Relaxed surfaces of IrO3 (R-3c)

Miller indices refer to the conventional cell with roughly a = 4.8 Å, c = 12.7 Å. A slab's termination, or an adsorbate's site, needn't be the most stable one. Unless it was free, the lattice is the bulk crystal's, which may come from another functional.

A (01-12) slab (6 Ir and 18 O atoms), relaxed in RPBE:
24
Lattice="4.9498 0 0 0 5.1926 0 0 0 25.0572" pbc="T T F"
O 1.822 2.953 7.184
O 3.423 4.708 8.349
O 4.126 2.091 8.403
Ir 2.459 3.034 8.823
Ir 4.887 0.466 9.06
O 1.587 1.358 9.334
O 0.854 4.02 9.437
O 3.021 3.159 10.689
O 4.156 0.635 10.772
O 0.856 2.359 12.038
O 1.598 4.941 11.985
Ir 0 0.711 12.529
Ir 2.475 3.308 12.529
O 4.093 4.256 13.02
O 3.351 1.675 13.073
O 0.794 0.788 14.285
O 1.929 3.456 14.368
O 4.095 2.595 15.62
O 3.363 0.064 15.723
Ir 0.063 0.957 15.998
Ir 2.491 3.581 16.235
O 1.527 1.907 16.708
O 0.824 4.524 16.654
O 3.127 3.662 17.874

A (01-12) slab with OH added as an adsorbate (1 H, 12 Ir and 37 O atoms), relaxed in RPBE with the first 26 atoms held:
50
Lattice="4.9498 5.1926 0 -4.9498 5.1926 0 0 0 25.0572" pbc="T T F"
O 1.822 2.953 5.934
O 1.822 8.145 5.934
O -1.527 4.708 7.099
O 3.423 4.708 7.099
O -0.824 2.091 7.153
O -0.824 7.284 7.153
Ir -2.491 3.034 7.573
Ir 2.459 3.034 7.573
Ir -0.063 0.466 7.81
Ir -0.063 5.658 7.81
O -3.363 6.551 8.084
O 1.587 6.551 8.084
O 0.854 4.02 8.187
O 0.854 9.213 8.187
O -1.929 3.159 9.439
O -1.929 8.351 9.439
O -0.794 5.828 9.522
O 4.156 5.828 9.522
O -3.351 4.941 10.735
O 1.598 4.941 10.735
O 0.856 2.359 10.788
O 0.856 7.551 10.788
Ir 0 0.711 11.279
Ir -2.475 3.308 11.279
Ir 2.475 3.308 11.279
Ir 0 5.904 11.279
O -0.859 9.436 11.744
O -0.859 4.256 11.766
O -1.603 6.865 11.815
O 3.329 6.856 11.764
O 0.789 5.967 13.03
O 0.658 0.812 13.052
O 1.904 3.445 13.091
O -3.061 3.481 13.091
O -0.929 2.611 14.32
O 3.339 5.23 14.335
O -0.848 7.77 14.318
O -1.605 5.244 14.515
Ir 0.044 6.128 14.739
Ir -0.056 0.987 14.872
Ir 2.498 3.559 14.949
Ir -2.521 3.591 14.989
O 1.543 1.916 15.319
O -4.145 4.51 15.373
O 0.835 4.514 15.395
O 1.504 7.091 15.449
O 3.191 3.708 16.55
O -1.845 3.59 16.631
O -0.661 1.098 16.702
H -1.202 1.912 16.862

A (01-12) slab with OH added as an adsorbate (1 H, 12 Ir and 37 O atoms), relaxed in RPBE with the first 26 atoms held:
50
Lattice="4.9498 5.1926 0 -4.9498 5.1926 0 0 0 25.0572" pbc="T T F"
O 1.822 2.953 5.934
O 1.822 8.145 5.934
O -1.527 4.708 7.099
O 3.423 4.708 7.099
O -0.824 2.091 7.153
O -0.824 7.284 7.153
Ir -2.491 3.034 7.573
Ir 2.459 3.034 7.573
Ir -0.063 0.466 7.81
Ir -0.063 5.658 7.81
O -3.363 6.551 8.084
O 1.587 6.551 8.084
O 0.854 4.02 8.187
O 0.854 9.213 8.187
O -1.929 3.159 9.439
O -1.929 8.351 9.439
O -0.794 5.828 9.522
O 4.156 5.828 9.522
O -3.351 4.941 10.735
O 1.598 4.941 10.735
O 0.856 2.359 10.788
O 0.856 7.551 10.788
Ir 0 0.711 11.279
Ir -2.475 3.308 11.279
Ir 2.475 3.308 11.279
Ir 0 5.904 11.279
O -0.86 4.261 11.777
O -1.591 6.877 11.826
O 3.348 6.864 11.803
O -0.859 9.444 11.781
O 0.78 6.019 13.043
O 0.786 0.857 13.051
O 1.763 3.371 13.059
O -3.043 3.461 13.108
O 3.362 5.175 14.18
O -0.908 2.588 14.397
O -1.608 5.275 14.437
O -0.914 7.792 14.567
Ir -0.033 0.949 14.765
Ir 0.047 6.17 14.751
Ir 2.445 3.616 14.87
Ir -2.479 3.63 14.977
O -4.127 4.554 15.382
O 0.84 4.571 15.378
O 1.495 1.997 15.483
O 1.562 7.102 15.496
H 2.749 6.072 16.501
O -1.848 3.713 16.625
O 3.232 4.181 16.668
O 3.598 5.583 16.727

A (01-12) slab with O2H added as an adsorbate (1 H, 12 Ir and 38 O atoms), relaxed in RPBE with the first 26 atoms held:
51
Lattice="4.9498 5.1926 0 -4.9498 5.1926 0 0 0 25.0572" pbc="T T F"
O 1.822 2.953 5.934
O 1.822 8.145 5.934
O -1.527 4.708 7.099
O 3.423 4.708 7.099
O -0.824 2.091 7.153
O -0.824 7.284 7.153
Ir -2.491 3.034 7.573
Ir 2.459 3.034 7.573
Ir -0.063 0.466 7.81
Ir -0.063 5.658 7.81
O -3.363 6.551 8.084
O 1.587 6.551 8.084
O 0.854 4.02 8.187
O 0.854 9.213 8.187
O -1.929 3.159 9.439
O -1.929 8.351 9.439
O -0.794 5.828 9.522
O 4.156 5.828 9.522
O -3.351 4.941 10.735
O 1.598 4.941 10.735
O 0.856 2.359 10.788
O 0.856 7.551 10.788
Ir 0 0.711 11.279
Ir -2.475 3.308 11.279
Ir 2.475 3.308 11.279
Ir 0 5.904 11.279
O -0.869 4.254 11.788
O -1.601 6.864 11.821
O 3.339 6.862 11.8
O -0.862 9.445 11.753
O 0.706 0.825 13.048
O 0.793 5.996 13.032
O -3.16 3.435 13.062
O 1.915 3.441 13.11
O -1.572 5.198 14.429
O 3.327 5.24 14.381
O -0.852 7.789 14.407
O -0.905 2.596 14.486
Ir 0.055 6.156 14.744
Ir 0.007 0.947 14.859
Ir -2.502 3.583 14.886
Ir 2.491 3.583 14.976
O 1.576 1.916 15.391
O -4.13 4.473 15.38
O 0.823 4.539 15.428
O 1.55 7.113 15.445
O 3.129 3.741 16.607
O -0.497 0.949 16.83
O -1.981 3.83 16.762
H -1.005 3.799 16.826
O -0.331 1.964 17.557

A (01-12) slab with O2H added as an adsorbate (1 H, 12 Ir and 38 O atoms), relaxed in RPBE with the first 26 atoms held:
51
Lattice="4.9498 5.1926 0 -4.9498 5.1926 0 0 0 25.0572" pbc="T T F"
O 1.822 2.953 5.934
O 1.822 8.145 5.934
O -1.527 4.708 7.099
O 3.423 4.708 7.099
O -0.824 2.091 7.153
O -0.824 7.284 7.153
Ir -2.491 3.034 7.573
Ir 2.459 3.034 7.573
Ir -0.063 0.466 7.81
Ir -0.063 5.658 7.81
O -3.363 6.551 8.084
O 1.587 6.551 8.084
O 0.854 4.02 8.187
O 0.854 9.213 8.187
O -1.929 3.159 9.439
O -1.929 8.351 9.439
O -0.794 5.828 9.522
O 4.156 5.828 9.522
O -3.351 4.941 10.735
O 1.598 4.941 10.735
O 0.856 2.359 10.788
O 0.856 7.551 10.788
Ir 0 0.711 11.279
Ir -2.475 3.308 11.279
Ir 2.475 3.308 11.279
Ir 0 5.904 11.279
O -0.86 4.261 11.776
O -1.597 6.875 11.822
O 3.348 6.865 11.824
O -0.86 9.449 11.784
O -4.161 5.996 13.042
O 0.788 6.007 13.047
O -3.036 3.46 13.114
O 1.817 3.455 13.065
O -0.876 2.6 14.372
O -1.602 5.27 14.436
O -0.917 7.786 14.54
O 3.363 5.221 14.557
Ir 0.038 0.979 14.752
Ir 0.051 6.169 14.754
Ir 2.42 3.591 14.937
Ir -2.466 3.622 14.974
O -4.109 4.559 15.416
O 0.817 4.556 15.42
O 1.515 1.952 15.462
O 1.539 7.119 15.489
O -1.817 3.689 16.615
O 3.123 3.632 16.856
H 2.073 6.229 17.248
O 3.395 4.847 17.434
O 2.151 5.49 17.902
